Relaxed structures: F-43m InSb(110) on P42/mnm MgF2(110)

2 cells of InSb(110) on 3 of MgF2(110), with [001] along [1-10]; the film is strained by −0.6% and −1.6% in the plane and +0.8% along its normal. The learned potential PET-MAD placed the film on the substrate, for up to three pairs of terminations. DFT then relaxed up to 6 Å on each side of the interface, with the rest of the substrate held and the rest of the film rigid, and the same atoms of each slab alone.

The strained slab of F-43m InSb(110) alone (20 In and 20 Sb atoms), relaxed in r2SCAN+rVV10:
40
Lattice="0 6.4861 0 -9.08 0 0 0 0 34.56" pbc="T T F"
Sb -4.542 6.117 6.522
Sb -0.002 6.117 6.522
In -6.812 4.724 7.365
In -2.273 4.723 7.365
In -4.539 0.933 9.054
In 0.001 0.933 9.054
Sb -6.809 2.602 9.178
Sb -2.269 2.602 9.178
In -6.812 4.252 11.463
In -2.272 4.252 11.463
Sb -4.542 5.901 11.463
Sb -0.002 5.901 11.463
In -4.542 1.009 13.79
In -0.002 1.009 13.79
Sb -6.812 2.658 13.79
Sb -2.272 2.658 13.79
In -6.812 4.252 16.116
In -2.272 4.252 16.116
Sb -4.542 5.901 16.116
Sb -0.002 5.901 16.116
In -4.542 1.009 18.443
In -0.002 1.009 18.443
Sb -6.812 2.658 18.443
Sb -2.272 2.658 18.443
In -6.812 4.252 20.769
In -2.272 4.252 20.769
Sb -4.542 5.901 20.769
Sb -0.002 5.901 20.769
In -4.542 1.009 23.096
In -0.002 1.009 23.096
Sb -6.812 2.658 23.096
Sb -2.272 2.658 23.096
Sb -9.076 5.851 25.382
Sb -4.536 5.851 25.382
In -6.805 4.191 25.487
In -2.265 4.191 25.487
In -4.546 1.483 27.187
In -0.006 1.483 27.187
Sb -6.813 2.87 28.016
Sb -2.273 2.87 28.016
